Relaxed surfaces of NbC7 (P-43m)

Miller indices refer to the conventional cell with roughly a = 3.9 Å. A slab's termination, or an adsorbate's site, needn't be the most stable one. Unless it was free, the lattice is the bulk crystal's, which may come from another functional.

A (100) slab (42 C and 6 Nb atoms), relaxed in r2SCAN with the first 20 atoms held:
48
Lattice="5.6319 0 0 0 5.6319 0 0 0 26.7272" pbc="T T F"
Nb 0 0 11.372
C 2.816 0 11.372
C 0 2.816 11.372
Nb 2.816 2.816 11.372
C 1.577 0 12.488
C 4.055 0 12.488
C 1.239 2.816 12.488
C 4.393 2.816 12.488
C 1.408 1.408 13.364
C 4.224 1.408 13.364
C 1.408 4.224 13.364
C 4.224 4.224 13.364
C 2.816 1.239 14.24
C 0 1.577 14.24
C 0 4.055 14.24
C 2.816 4.393 14.24
Nb 0 0 15.355
C 2.816 0 15.355
C 0 2.816 15.355
Nb 2.816 2.816 15.355
Nb 3.751 5.631 6.008
C 1.994 5.631 6.686
C 0.731 5.631 7.072
C 5.116 0 7.407
C 2.082 2.816 9.194
C 3.554 2.816 9.189
C 1.546 1.621 9.759
C 4.091 1.619 9.753
C 1.546 4.011 9.759
C 4.091 4.013 9.753
C 2.821 0.999 10.287
C 0 1.671 10.33
C 0 3.961 10.33
C 2.821 4.633 10.287
C 1.138 2.812 16.294
C 4.495 2.817 16.366
C 1.652 5.631 16.479
C 4.047 0.001 16.578
C 1.411 1.449 17.246
C 1.414 4.185 17.248
C 4.261 1.47 17.342
C 4.263 4.162 17.34
C 2.78 2.026 17.931
C 2.781 3.607 17.931
C 0.052 1.529 18.162
C 0.056 4.102 18.159
C 0.259 2.816 18.79
Nb 1.98 2.817 19.739

A (100) slab (21 C and 3 Nb atoms), relaxed in r2SCAN with the first 8 atoms held:
24
Lattice="3.9824 0 0 0 3.9824 0 0 0 25.612" pbc="T T F"
C 1.115 1.115 11.372
C 2.867 2.867 11.372
C 1.991 0 12.248
C 0 1.991 12.248
C 2.867 1.115 13.124
C 1.115 2.867 13.124
Nb 0 0 14.24
C 1.991 1.991 14.24
C 0.516 0.516 7.865
C 3.466 3.466 7.865
C 1.991 0 8.413
C 0 1.991 8.413
C 2.716 1.267 9.244
C 1.267 2.716 9.244
Nb 0 0 10.118
C 1.991 1.991 10.45
C 1.144 1.144 15.303
C 2.838 2.838 15.303
C 1.991 0 16.168
C 0 1.991 16.168
C 2.933 1.049 17.064
C 1.049 2.933 17.064
C 1.991 1.991 17.895
Nb 0 0 18.573
